Relaxed point defects in TeCd4Be3Si3O12 (P-43n)

Each is one defect in a periodic cell, named by the atoms that it adds and removes. Nearby atoms may have rearranged, and its site needn't be the most stable one. Unless it was free, the lattice is the bulk crystal's, which may come from another functional.

One Be vacancy (Be11Cd16O48Si12Te4, charge -2), loosely relaxed in r2SCAN:
91
Lattice="8.5903 8.5903 0 8.5903 0 -8.5903 0 8.5903 -8.5903" pbc="T T T"
Cd 10.329 10.35 -15.73
Cd 15.675 15.589 -15.634
O 7.352 7.383 -13.487
O 9.811 9.843 -13.453
Te 12.828 12.903 -12.954
Be 8.561 6.46 -12.9
Si 6.442 8.59 -12.885
Si 10.69 8.59 -12.887
Be 8.56 10.72 -12.871
O 9.815 7.334 -12.32
O 7.349 9.8 -12.283
O 7.9 5.511 -11.771
O 5.534 7.987 -11.677
O 11.622 9.167 -11.668
O 9.102 11.656 -11.604
Cd 5.796 5.838 -11.298
Cd 11.279 11.316 -11.335
Si 8.561 4.306 -10.889
Be 4.324 8.576 -10.755
Be 12.904 8.668 -10.789
Si 8.569 12.916 -10.71
O 9.945 4.782 -10.269
Cd 15.655 10.22 -10.21
Cd 10.198 15.627 -10.16
Cd 7.089 10.178 -10.133
Cd 10.331 6.829 -10.042
O 7.377 3.799 -9.866
O 12.477 7.443 -9.901
O 13.454 9.939 -9.913
O 3.782 7.31 -9.819
O 4.986 9.703 -9.806
O 7.312 12.362 -9.832
O 9.837 13.443 -9.827
O 11.639 11.649 -9.15
O 5.57 5.535 -9.115
Te 8.655 0.079 -8.577
Be 6.506 4.295 -8.59
Si 4.316 6.414 -8.56
Si 12.914 6.593 -8.579
Te 8.65 8.53 -8.609
Si 4.324 10.587 -8.602
Si 12.906 10.766 -8.621
Be 6.379 12.885 -8.591
Be 10.738 12.884 -8.59
O 5.573 3.053 -8.068
O 11.529 5.971 -8.107
O 5.509 11.608 -8.094
O 3.047 5.532 -8.033
O 13.573 7.473 -7.373
O 12.372 9.869 -7.363
O 9.837 12.324 -7.353
O 7.314 13.407 -7.35
O 7.379 4.792 -7.314
O 4.866 7.242 -7.269
O 3.887 9.737 -7.281
Cd 7.07 6.964 -6.972
Cd 10.194 10.137 -7.023
O 9.946 3.805 -6.914
Si 8.569 12.853 -6.471
Be 4.315 8.512 -6.393
Be 12.912 8.603 -6.425
Si 8.564 4.283 -6.293
Cd 11.143 5.745 -6.057
Cd 5.8 2.746 -5.886
Cd 2.683 5.869 -5.851
Cd 5.817 11.266 -5.924
O 0.51 5.523 -5.576
O 11.659 8.023 -5.551
O 8.019 11.563 -5.643
O 5.531 0.6 -5.503
O 3.034 8.013 -5.514
O 5.561 9.099 -5.547
O 7.901 3.08 -5.409
O 8.996 5.608 -5.443
O 9.849 9.806 -4.875
O 7.325 7.341 -4.805
Be 8.569 10.686 -4.372
Si 6.442 8.591 -4.295
Si 10.784 8.59 -4.296
Te 4.233 4.275 -4.218
Be 8.57 6.494 -4.217
O 7.322 9.843 -3.786
O 9.853 7.371 -3.717
O 0.407 2.983 -3.148
O 3.073 0.567 -3.042
O 5.56 8.08 -3.045
O 8.02 5.616 -2.948
Cd 5.82 5.914 -2.666
Cd 2.555 2.844 -2.534
O 2.939 2.613 -0.49
O 5.507 5.569 -0.498

One Be vacancy (Be11Cd16O48Si12Te4, charge -1, atomic moments summing to 0.9 μB), loosely relaxed in r2SCAN:
91
Lattice="8.5903 8.5903 0 8.5903 0 -8.5903 0 8.5903 -8.5903" pbc="T T T"
Te 8.665 8.669 -17.152
Cd 10.334 10.36 -15.683
Cd 15.681 15.597 -15.622
O 7.352 7.375 -13.472
O 9.815 9.835 -13.472
Te 12.813 12.923 -12.963
Be 8.565 6.46 -12.893
Si 6.442 8.589 -12.885
Si 10.702 8.589 -12.889
Be 8.562 10.72 -12.879
O 9.823 7.337 -12.308
O 7.349 9.806 -12.298
O 7.922 5.528 -11.73
O 5.535 8.002 -11.668
O 11.622 9.178 -11.67
O 9.103 11.655 -11.62
Cd 5.794 5.851 -11.303
Cd 11.282 11.33 -11.32
Si 8.545 4.292 -10.878
Be 4.321 8.583 -10.755
Be 12.903 8.679 -10.794
Si 8.569 12.908 -10.715
O 9.957 4.743 -10.243
Cd 15.645 10.193 -10.2
Cd 10.344 6.818 -10.089
Cd 7.094 10.169 -10.146
Cd 10.194 15.613 -10.147
O 7.377 3.78 -9.857
O 12.465 7.45 -9.895
O 13.453 9.936 -9.908
O 3.782 7.326 -9.818
O 4.964 9.746 -9.824
O 7.317 12.351 -9.833
O 9.839 13.432 -9.832
O 5.567 5.535 -9.122
O 11.636 11.642 -9.139
Be 6.494 4.294 -8.589
Si 4.315 6.418 -8.566
Si 12.93 6.585 -8.595
Te 8.669 8.502 -8.627
Si 4.335 10.594 -8.588
Si 12.906 10.762 -8.614
Be 6.391 12.889 -8.595
Be 10.738 12.884 -8.589
O 5.569 3.053 -8.056
O 11.525 5.947 -8.142
O 5.493 11.629 -8.083
O 3.044 5.539 -8.04
O 13.555 7.436 -7.357
O 12.372 9.855 -7.361
O 7.317 13.416 -7.351
O 7.386 4.808 -7.328
O 4.867 7.246 -7.274
O 3.876 9.737 -7.284
O 9.84 12.332 -7.346
Cd 7.063 6.986 -6.982
Cd 10.19 10.145 -7.04
O 9.965 3.841 -6.912
Si 8.57 12.86 -6.468
Be 4.317 8.502 -6.389
Be 12.91 8.597 -6.425
Si 8.549 4.298 -6.298
Cd 11.133 5.79 -6.073
Cd 5.793 2.736 -5.875
Cd 2.691 5.849 -5.856
Cd 5.826 11.279 -5.903
O 0.511 5.524 -5.562
O 5.562 9.106 -5.552
O 8.019 11.569 -5.639
O 5.531 0.586 -5.509
O 3.038 8.002 -5.514
O 11.652 8.008 -5.548
O 7.917 3.064 -5.446
O 9.005 5.606 -5.442
O 9.85 9.808 -4.884
O 7.325 7.34 -4.809
Be 8.57 10.684 -4.383
Si 6.442 8.594 -4.297
Si 10.773 8.59 -4.296
Te 4.215 4.267 -4.207
Be 8.569 6.499 -4.209
O 7.326 9.846 -3.784
O 9.849 7.374 -3.708
O 0.421 2.992 -3.15
O 3.066 0.581 -3.047
O 8.021 5.61 -2.952
O 5.556 8.081 -3.047
Cd 5.829 5.908 -2.696
Cd 2.545 2.795 -2.53
O 2.913 2.616 -0.452
O 5.513 5.569 -0.519

One Si vacancy (Be12Cd16O48Si11Te4, charge -4), loosely relaxed in r2SCAN:
91
Lattice="8.5903 8.5903 0 8.5903 0 -8.5903 0 8.5903 -8.5903" pbc="T T T"
Te 8.638 8.615 -17.142
Cd 15.658 15.527 -15.558
Cd 10.369 9.8 -15.278
O 7.279 7.288 -13.397
O 9.905 10.434 -13.411
Si 6.455 8.59 -12.894
Be 8.566 10.904 -12.934
Te 12.866 12.819 -12.895
Be 8.522 6.278 -12.827
O 9.814 6.881 -12.362
O 7.336 9.854 -12.396
O 7.836 5.38 -11.656
Cd 11.125 10.979 -11.686
O 5.541 8.075 -11.644
O 8.968 11.683 -11.533
Cd 5.759 5.89 -11.356
O 11.692 9.083 -11.245
Be 4.314 8.632 -10.75
Si 8.557 4.277 -10.712
Si 8.562 12.969 -10.684
Be 12.959 8.627 -10.589
Cd 10.372 7.508 -10.531
Cd 15.7 10.124 -10.192
Cd 7.085 10.263 -10.243
Cd 10.222 15.603 -10.095
O 9.81 4.821 -9.86
O 3.797 7.355 -9.862
O 4.873 9.93 -9.947
O 7.358 3.667 -9.779
O 7.282 12.434 -9.839
O 9.823 13.469 -9.796
O 12.476 7.298 -9.742
O 13.627 9.8 -9.674
O 5.536 5.489 -9.217
O 11.658 11.602 -9.159
Te 8.624 8.595 -8.652
Si 4.336 10.802 -8.673
Be 6.442 4.293 -8.595
Be 10.657 4.294 -8.59
Si 4.328 6.414 -8.606
Si 12.908 10.759 -8.583
Be 6.442 12.899 -8.583
Be 10.818 12.875 -8.596
Si 12.892 6.398 -8.496
O 3.093 5.535 -8.072
O 5.594 11.659 -8.107
O 5.51 3.112 -7.975
O 11.63 5.509 -7.994
O 5.055 7.368 -7.511
O 7.364 4.905 -7.401
O 3.941 9.927 -7.401
O 9.835 12.293 -7.38
O 7.328 13.377 -7.368
O 9.8 3.734 -7.335
O 12.37 9.833 -7.321
O 13.44 7.258 -7.218
Cd 10.206 10.163 -7.051
Cd 7.122 7.041 -7.008
Be 4.315 8.519 -6.627
Si 8.568 4.301 -6.467
Si 8.568 12.795 -6.496
Be 12.896 8.564 -6.424
O 2.952 8.032 -6.225
Cd 11.281 5.818 -5.851
Cd 5.784 11.208 -5.941
Cd 5.77 2.719 -5.836
O 8.009 11.508 -5.651
O 0.388 5.436 -5.574
O 5.538 0.539 -5.541
O 7.844 3.22 -5.496
O 9.109 5.568 -5.548
O 11.624 8.032 -5.531
O 5.518 9.05 -5.536
Cd 2.506 6.245 -5.389
O 9.839 9.826 -4.854
O 7.364 7.352 -4.835
Te 4.235 4.348 -4.295
Be 8.587 6.455 -4.27
Si 6.426 8.568 -4.285
Si 10.737 8.592 -4.285
Be 8.559 10.72 -4.338
O 7.322 9.839 -3.786
O 9.86 7.34 -3.721
O 0.493 3.023 -3.067
O 3.032 0.577 -3.044
O 8.031 5.641 -2.985
O 5.633 8.047 -2.97
Cd 2.66 2.785 -2.711
Cd 5.815 5.88 -2.63
O 3.068 3.093 -0.58
O 5.561 5.538 -0.464

One Si vacancy (Be12Cd16O48Si11Te4, charge -3, atomic moments summing to 0.9 μB), loosely relaxed in r2SCAN:
91
Lattice="8.5903 8.5903 0 8.5903 0 -8.5903 0 8.5903 -8.5903" pbc="T T T"
Te 8.648 8.624 -17.097
Cd 15.643 15.532 -15.585
Cd 10.355 9.78 -15.224
O 7.346 7.322 -13.419
O 9.963 10.436 -13.332
Be 8.547 6.282 -12.901
Si 6.472 8.585 -12.892
Be 8.564 10.885 -12.873
Te 12.852 12.849 -12.885
O 9.936 6.753 -12.429
O 7.364 9.836 -12.367
O 7.897 5.437 -11.675
O 5.55 8.058 -11.65
Cd 11.147 11.11 -11.549
O 8.97 11.697 -11.509
Cd 5.808 5.884 -11.313
O 11.644 9.128 -11.247
Si 8.579 4.302 -10.728
Be 4.314 8.612 -10.749
Si 8.541 12.984 -10.664
Cd 10.353 7.509 -10.581
Be 12.963 8.629 -10.623
Cd 15.702 10.16 -10.174
Cd 7.067 10.252 -10.207
Cd 10.199 15.638 -10.121
O 9.82 4.834 -9.858
O 4.864 9.904 -9.931
O 7.35 3.715 -9.815
O 3.783 7.342 -9.842
O 12.449 7.327 -9.767
O 7.26 12.428 -9.833
O 9.805 13.497 -9.78
O 13.606 9.819 -9.719
O 5.534 5.501 -9.177
O 11.666 11.63 -9.174
Te 8.638 8.559 -8.672
Si 4.302 10.769 -8.662
Be 6.451 4.293 -8.592
Be 10.667 4.291 -8.591
Si 4.316 6.416 -8.583
Si 12.908 10.762 -8.596
Be 6.391 12.892 -8.592
Be 10.787 12.883 -8.593
Si 12.872 6.416 -8.522
O 5.549 11.643 -8.096
O 5.528 3.094 -8
O 3.072 5.543 -8.021
O 11.625 5.517 -8.004
O 7.364 4.868 -7.374
O 5.006 7.35 -7.447
O 3.885 9.868 -7.406
O 9.806 12.267 -7.41
O 7.281 13.364 -7.37
O 9.823 3.724 -7.323
O 12.366 9.842 -7.337
O 13.437 7.277 -7.249
Cd 10.191 10.127 -7.054
Cd 7.108 7.01 -7.017
Be 4.344 8.54 -6.557
Si 8.588 4.283 -6.454
Si 8.541 12.781 -6.527
Be 12.901 8.575 -6.433
O 2.979 8.066 -6.011
Cd 5.819 2.708 -5.867
Cd 11.275 5.838 -5.866
Cd 5.785 11.252 -5.931
O 0.385 5.451 -5.649
Cd 2.536 6.095 -5.613
O 8.005 11.511 -5.649
O 5.557 0.534 -5.543
O 7.904 3.162 -5.493
O 9.11 5.552 -5.533
O 11.626 8.045 -5.542
O 5.546 9.091 -5.546
O 9.845 9.835 -4.853
O 7.356 7.352 -4.844
Te 4.237 4.335 -4.305
Be 8.58 6.453 -4.271
Si 6.437 8.581 -4.291
Si 10.739 8.594 -4.291
Be 8.567 10.726 -4.333
O 7.339 9.833 -3.763
O 9.854 7.342 -3.735
O 0.502 3.043 -3.076
O 3.032 0.558 -3.039
O 8.016 5.652 -2.972
O 5.59 8.055 -3.01
Cd 2.666 2.768 -2.719
Cd 5.795 5.886 -2.662
O 3.049 3.071 -0.585
O 5.532 5.545 -0.495

One interstitial O atom (Be12Cd16O49Si12Te4, charge -2), loosely relaxed in r2SCAN:
93
Lattice="8.5903 8.5903 0 8.5903 0 -8.5903 0 8.5903 -8.5903" pbc="T T T"
Cd 10.204 10.228 -15.593
Cd 15.589 15.57 -15.558
O 7.294 7.369 -13.388
O 9.829 9.897 -13.412
Te 13.024 12.748 -13.031
Be 8.566 6.464 -12.934
Si 10.727 8.621 -12.95
Si 6.422 8.643 -12.822
Be 8.547 10.768 -12.829
O 9.845 7.341 -12.473
O 7.31 9.883 -12.279
O 8.1 5.474 -11.697
O 11.692 9.075 -11.716
O 5.523 8.025 -11.607
O 9.18 11.664 -11.621
Cd 5.891 5.849 -11.36
Cd 11.351 11.282 -11.332
Si 8.556 4.236 -10.737
Be 4.297 8.605 -10.728
Be 12.925 8.608 -10.72
Si 8.586 12.879 -10.722
Cd 10.559 6.619 -10.568
Cd 15.541 10.18 -10.206
Cd 10.137 15.628 -10.145
O 9.837 4.714 -9.855
O 7.282 3.772 -9.838
O 12.462 7.333 -9.845
O 3.713 7.377 -9.818
O 4.841 9.868 -9.849
O 13.372 9.883 -9.818
O 7.335 12.324 -9.841
O 9.804 13.464 -9.805
Cd 7.111 10.071 -9.674
O 5.509 5.559 -9.191
O 11.6 11.66 -9.16
Te 9.023 8.154 -9.025
Te 8.542 0.044 -8.557
Be 10.713 4.253 -8.578
Be 6.408 4.355 -8.554
Si 4.296 6.462 -8.597
Si 12.942 6.452 -8.566
Si 4.261 10.76 -8.615
Be 6.439 12.91 -8.603
Be 10.716 12.883 -8.58
Si 12.809 10.754 -8.541
O 11.708 5.487 -8.112
O 3.043 5.559 -8.058
O 5.368 11.826 -8.146
O 5.479 3.08 -8.017
O 7.348 9.814 -7.377
O 9.812 3.808 -7.301
O 7.295 4.912 -7.322
O 4.85 7.345 -7.346
O 13.406 7.35 -7.292
O 3.798 9.869 -7.33
O 12.26 9.865 -7.304
O 9.84 12.336 -7.314
O 7.326 13.387 -7.321
Cd 7.102 7.517 -7.116
Cd 9.677 10.069 -7.109
Si 8.532 4.368 -6.432
Be 4.269 8.582 -6.446
Be 12.819 8.627 -6.416
Si 8.603 12.915 -6.425
Cd 6.105 11.066 -6.119
Cd 5.861 2.726 -5.865
Cd 11.324 5.819 -5.902
Cd 2.7 5.904 -5.917
O 0.517 5.681 -5.668
O 2.924 8.088 -5.683
O 5.498 0.576 -5.485
O 8.011 3.109 -5.512
O 9.149 5.58 -5.529
O 11.612 7.991 -5.524
O 5.356 9.039 -5.375
O 8.129 11.805 -5.365
O 9.829 9.837 -4.862
O 7.311 7.339 -4.847
Te 4.229 4.338 -4.257
Be 8.574 6.46 -4.303
Si 6.42 8.573 -4.265
Si 10.715 8.589 -4.308
Be 8.591 10.739 -4.278
O 7.31 9.855 -3.797
O 9.802 7.369 -3.72
O 3.035 0.541 -3.061
O 8.049 5.541 -3.038
O 0.502 2.917 -2.937
O 5.663 8.069 -2.908
Cd 2.685 2.68 -2.71
Cd 5.909 5.886 -2.691
O 2.901 2.923 -0.528
O 5.675 5.664 -0.508

One interstitial O atom (Be12Cd16O49Si12Te4, charge -1, atomic moments summing to 0.8 μB), loosely relaxed in r2SCAN:
93
Lattice="8.5903 8.5903 0 8.5903 0 -8.5903 0 8.5903 -8.5903" pbc="T T T"
Cd 10.207 10.221 -15.576
Cd 15.599 15.579 -15.566
O 7.323 7.367 -13.399
O 9.814 9.883 -13.405
Te 13.034 12.72 -13.05
Be 8.571 6.46 -12.89
Si 10.712 8.62 -12.899
Si 6.441 8.616 -12.822
Be 8.56 10.77 -12.847
O 9.828 7.354 -12.378
O 7.32 9.87 -12.265
O 8.05 5.533 -11.65
O 11.665 9.115 -11.672
O 5.556 8.029 -11.583
O 9.163 11.66 -11.633
Cd 5.822 5.821 -11.37
Cd 11.351 11.333 -11.351
Si 8.568 4.29 -10.736
Be 4.287 8.605 -10.731
Be 12.909 8.608 -10.721
Si 8.58 12.881 -10.732
Cd 10.309 6.879 -10.308
Cd 15.602 10.19 -10.197
Cd 10.16 15.61 -10.153
Cd 7.008 10.1 -9.979
O 4.759 9.93 -9.926
O 7.318 3.778 -9.829
O 9.831 4.807 -9.848
O 3.734 7.38 -9.811
O 12.387 7.366 -9.817
O 13.431 9.883 -9.838
O 7.326 12.335 -9.848
O 9.825 13.44 -9.839
O 5.552 5.6 -9.163
O 11.629 11.635 -9.143
Te 8.574 0.036 -8.565
Be 10.708 4.291 -8.576
Be 6.442 4.363 -8.575
Si 4.289 6.457 -8.589
Si 12.909 6.459 -8.57
Te 9 8.555 -8.646
Si 4.246 10.76 -8.625
Si 12.897 10.775 -8.583
Be 6.423 12.921 -8.617
Be 10.734 12.889 -8.612
O 3.037 5.538 -8.094
O 11.669 5.524 -8.074
O 5.388 11.795 -8.13
O 5.541 3.105 -8.042
O 6.852 9.393 -7.784
O 3.783 9.842 -7.357
O 9.804 3.793 -7.313
O 7.322 4.935 -7.32
O 4.765 7.272 -7.27
O 13.426 7.34 -7.297
O 12.412 9.888 -7.3
O 9.866 12.382 -7.325
O 7.339 13.404 -7.343
Cd 7.015 7.214 -7.083
Cd 10.232 10.234 -6.954
Si 8.552 4.351 -6.422
Be 4.251 8.569 -6.434
Be 12.892 8.596 -6.408
Si 8.6 12.908 -6.443
Cd 6.15 10.949 -6.235
Cd 5.849 2.719 -5.87
Cd 11.344 5.817 -5.855
Cd 2.702 5.914 -5.937
O 0.518 5.604 -5.582
O 11.618 8.029 -5.55
O 2.924 8.086 -5.621
O 5.531 0.556 -5.48
O 8.004 3.092 -5.526
O 9.154 5.563 -5.518
O 8.117 11.667 -5.515
O 5.382 9.059 -5.392
O 7.312 7.33 -4.84
O 9.853 9.844 -4.813
Te 4.222 4.313 -4.284
Be 8.574 6.447 -4.293
Si 6.418 8.561 -4.256
Si 10.727 8.567 -4.298
Be 8.589 10.733 -4.281
O 7.327 9.833 -3.783
O 9.821 7.34 -3.735
O 3.036 0.512 -3.056
O 0.508 3.005 -2.999
O 8.037 5.546 -3.034
O 5.619 8.041 -2.934
Cd 2.693 2.667 -2.699
Cd 5.878 5.854 -2.718
O 2.91 2.978 -0.518
O 5.615 5.641 -0.535

One interstitial Te atom (Be12Cd16O48Si12Te5, charge -2), loosely relaxed in r2SCAN:
93
Lattice="8.5903 8.5903 0 8.5903 0 -8.5903 0 8.5903 -8.5903" pbc="T T T"
Cd 10.215 10.243 -15.662
Cd 15.523 15.56 -15.664
O 7.234 7.261 -13.435
O 9.91 9.949 -13.434
Be 8.553 6.457 -12.924
Si 6.424 8.576 -12.92
Si 10.719 8.633 -12.92
Be 8.591 10.753 -12.922
Te 12.867 12.902 -12.915
O 9.741 7.44 -12.383
O 7.403 9.767 -12.381
O 5.51 8.108 -11.65
O 11.636 9.101 -11.653
O 8.074 5.537 -11.644
O 9.07 11.672 -11.642
Cd 5.884 5.91 -11.334
Cd 11.259 11.296 -11.332
Si 8.589 4.277 -10.732
Be 4.245 8.644 -10.728
Be 12.901 8.567 -10.728
Si 8.554 12.933 -10.73
Cd 10.178 7.001 -10.318
Cd 6.968 10.208 -10.314
Cd 15.571 10.18 -10.215
Cd 10.164 15.618 -10.214
O 9.891 4.781 -9.912
O 12.406 7.248 -9.94
O 4.739 9.963 -9.94
O 7.253 12.427 -9.91
O 7.325 3.781 -9.826
O 3.757 7.376 -9.812
O 13.386 9.836 -9.813
O 9.818 13.428 -9.823
O 5.597 5.629 -9.145
O 11.545 11.58 -9.144
Te 8.571 0.01 -8.568
Be 10.738 4.25 -8.629
Be 6.43 4.333 -8.584
Si 12.929 6.42 -8.636
Si 4.31 6.464 -8.582
Si 12.833 10.745 -8.581
Si 4.216 10.79 -8.635
Be 10.714 12.876 -8.582
Be 6.407 12.961 -8.628
O 11.904 5.261 -8.202
O 5.24 11.952 -8.202
O 5.475 3.108 -8.104
O 3.079 5.511 -8.103
Te 9.785 7.43 -7.773
Te 7.357 9.779 -7.764
O 9.812 3.834 -7.317
O 7.257 4.813 -7.263
O 4.788 7.289 -7.266
O 13.325 7.351 -7.344
O 3.821 9.858 -7.344
O 12.357 9.92 -7.266
O 9.888 12.396 -7.26
O 7.333 13.376 -7.318
Cd 7.072 7.081 -7.098
Cd 10.074 10.128 -7.098
Si 8.542 4.29 -6.401
Be 4.274 8.594 -6.417
Be 12.868 8.615 -6.416
Si 8.601 12.919 -6.4
Cd 11.282 5.882 -6.003
Cd 5.853 11.335 -5.995
Cd 5.828 2.745 -5.946
Cd 2.725 5.873 -5.945
O 5.611 0.566 -5.607
O 8.007 2.962 -5.601
O 0.544 5.659 -5.604
O 2.939 8.054 -5.61
O 9.074 5.399 -5.361
O 11.791 8.076 -5.365
O 5.35 9.131 -5.363
O 8.067 11.812 -5.36
O 7.26 7.314 -4.837
O 9.882 9.895 -4.838
Te 4.269 4.313 -4.264
Be 8.549 6.455 -4.284
Si 6.413 8.591 -4.28
Si 10.731 8.62 -4.28
Be 8.595 10.755 -4.285
O 9.796 7.378 -3.789
O 7.347 9.833 -3.79
O 0.497 2.97 -2.967
O 8.057 5.649 -2.966
O 2.928 0.53 -2.943
O 5.629 8.091 -2.94
Cd 2.674 2.708 -2.705
Cd 5.88 5.911 -2.704
O 2.768 2.818 -0.504
O 5.786 5.802 -0.505

One interstitial Te atom (Be12Cd16O48Si12Te5, charge -1, atomic moments summing to 0.7 μB), loosely relaxed in r2SCAN:
93
Lattice="8.5903 8.5903 0 8.5903 0 -8.5903 0 8.5903 -8.5903" pbc="T T T"
Cd 10.196 10.232 -15.66
Cd 15.538 15.568 -15.659
O 7.222 7.25 -13.447
O 9.921 9.961 -13.447
Be 8.544 6.459 -12.929
Si 6.424 8.569 -12.927
Si 10.719 8.641 -12.929
Be 8.599 10.751 -12.928
Te 12.863 12.906 -12.887
O 9.728 7.453 -12.411
O 7.417 9.756 -12.409
O 8.077 5.551 -11.638
O 5.524 8.111 -11.644
O 11.622 9.097 -11.647
O 9.067 11.66 -11.638
Cd 5.889 5.917 -11.327
Cd 11.254 11.292 -11.326
Si 8.594 4.289 -10.733
Be 4.257 8.642 -10.729
Be 12.887 8.568 -10.73
Si 8.549 12.921 -10.732
Cd 10.193 6.984 -10.383
Cd 6.954 10.222 -10.379
Cd 15.564 10.197 -10.205
Cd 10.168 15.603 -10.203
O 9.891 4.798 -9.9
O 12.384 7.262 -9.911
O 4.76 9.948 -9.91
O 7.252 12.411 -9.9
O 7.333 3.788 -9.828
O 3.756 7.374 -9.826
O 13.386 9.836 -9.827
O 9.809 13.421 -9.826
O 5.593 5.629 -9.137
O 11.549 11.58 -9.136
Te 8.582 0.012 -8.591
Be 6.431 4.331 -8.59
Be 10.728 4.273 -8.609
Si 12.913 6.435 -8.612
Si 4.298 6.462 -8.592
Si 12.845 10.747 -8.593
Si 4.231 10.775 -8.611
Be 6.416 12.937 -8.609
Be 10.712 12.879 -8.589
O 5.487 3.102 -8.108
O 11.809 5.365 -8.105
O 3.065 5.518 -8.106
O 5.334 11.846 -8.104
Te 9.663 7.518 -7.845
Te 7.482 9.697 -7.837
O 9.802 3.819 -7.329
O 7.263 4.808 -7.267
O 4.777 7.296 -7.279
O 13.352 7.367 -7.345
O 3.792 9.842 -7.344
O 12.366 9.912 -7.28
O 9.882 12.401 -7.264
O 7.343 13.392 -7.332
Cd 6.986 7.013 -7.04
Cd 10.158 10.196 -7.04
Si 8.547 4.284 -6.404
Be 4.264 8.592 -6.42
Be 12.879 8.617 -6.42
Si 8.596 12.925 -6.405
Cd 5.835 2.741 -5.946
Cd 2.719 5.876 -5.943
Cd 11.259 5.907 -5.935
Cd 5.882 11.303 -5.932
O 5.592 0.57 -5.596
O 8.009 2.974 -5.591
O 0.544 5.645 -5.591
O 2.959 8.049 -5.599
O 9.091 5.427 -5.397
O 11.754 8.071 -5.404
O 5.388 9.139 -5.402
O 8.051 11.783 -5.398
O 7.279 7.33 -4.833
O 9.865 9.88 -4.833
Te 4.27 4.317 -4.284
Be 8.555 6.454 -4.279
Si 6.411 8.593 -4.273
Si 10.733 8.617 -4.274
Be 8.588 10.756 -4.28
O 9.812 7.365 -3.781
O 7.332 9.844 -3.782
O 2.957 0.546 -2.963
O 0.505 2.993 -2.985
O 8.048 5.629 -2.982
O 5.598 8.073 -2.962
Cd 2.678 2.718 -2.698
Cd 5.874 5.9 -2.7
O 2.849 2.902 -0.507
O 5.704 5.716 -0.509

One interstitial Cd atom (Be12Cd17O48Si12Te4, charge +2), loosely relaxed in r2SCAN:
93
Lattice="8.5903 8.5903 0 8.5903 0 -8.5903 0 8.5903 -8.5903" pbc="T T T"
Cd 10.136 10.16 -15.618
Cd 15.605 15.632 -15.618
Cd 14.147 11.656 -14.097
O 7.295 7.271 -13.437
O 9.895 9.877 -13.441
Be 8.562 6.42 -12.905
Si 6.445 8.563 -12.924
Si 10.749 8.605 -12.908
Be 8.607 10.733 -12.922
Te 12.58 13.179 -12.604
O 9.834 7.338 -12.43
O 7.384 9.794 -12.428
O 8.073 5.586 -11.596
O 5.561 8.108 -11.631
O 11.583 9.1 -11.598
O 9.061 11.617 -11.622
Cd 5.939 5.967 -11.211
Cd 11.2 11.233 -11.219
Si 8.569 4.277 -10.762
Be 12.893 8.614 -10.765
Be 4.297 8.614 -10.732
Si 8.558 12.886 -10.727
Cd 10.409 6.765 -10.42
Cd 7.023 10.17 -10.343
Cd 10.223 15.549 -10.222
Cd 15.602 10.16 -10.144
O 7.299 3.745 -9.906
O 13.422 9.881 -9.913
O 9.835 4.756 -9.843
O 12.42 7.34 -9.849
O 3.782 7.351 -9.832
O 4.887 9.853 -9.802
O 7.327 12.31 -9.805
O 9.827 13.4 -9.839
O 5.558 5.558 -9.073
O 11.625 11.621 -9.082
Te 8.699 8.469 -8.717
Be 6.444 4.263 -8.617
Be 10.753 4.283 -8.572
Si 12.897 6.426 -8.581
Si 4.294 6.457 -8.566
Si 4.307 10.73 -8.559
Si 12.913 10.733 -8.622
Be 6.448 12.886 -8.572
Be 10.726 12.884 -8.576
Te 8.63 17.139 -8.632
O 5.576 3.015 -8.074
O 11.584 5.595 -8.089
O 3.026 5.571 -8.034
O 5.612 11.547 -7.901
O 7.383 4.762 -7.395
O 12.414 9.794 -7.39
O 9.905 3.753 -7.302
O 13.428 7.282 -7.31
O 4.872 7.374 -7.332
O 3.726 9.841 -7.333
O 9.792 12.293 -7.341
O 7.314 13.448 -7.333
Cd 7.15 10.011 -7.188
Cd 7.014 6.845 -7.025
Cd 10.329 10.159 -7.011
Si 8.613 4.264 -6.453
Be 4.288 8.61 -6.461
Be 12.911 8.57 -6.453
Si 8.552 12.868 -6.46
Cd 11.208 5.976 -5.956
Cd 5.896 2.691 -5.903
Cd 2.685 5.889 -5.862
O 5.57 0.52 -5.585
O 8.066 3.014 -5.576
O 9.069 5.557 -5.569
O 11.617 8.113 -5.564
O 5.632 9.282 -5.627
O 7.899 11.556 -5.647
O 0.52 5.455 -5.503
O 3.11 8.058 -5.519
O 7.336 7.393 -4.893
O 9.797 9.843 -4.873
Te 4.296 4.284 -4.313
Be 8.567 6.453 -4.3
Si 6.448 8.628 -4.319
Si 10.721 8.615 -4.296
Be 8.568 10.723 -4.297
O 9.833 7.346 -3.782
O 7.317 9.871 -3.74
O 0.529 3.077 -3.122
O 5.493 8.069 -3.14
O 3.019 0.563 -3.033
O 8.023 5.559 -3.027
Cd 2.699 2.734 -2.691
Cd 5.854 5.906 -2.704
O 3.128 3.095 -0.528
O 5.508 5.474 -0.536
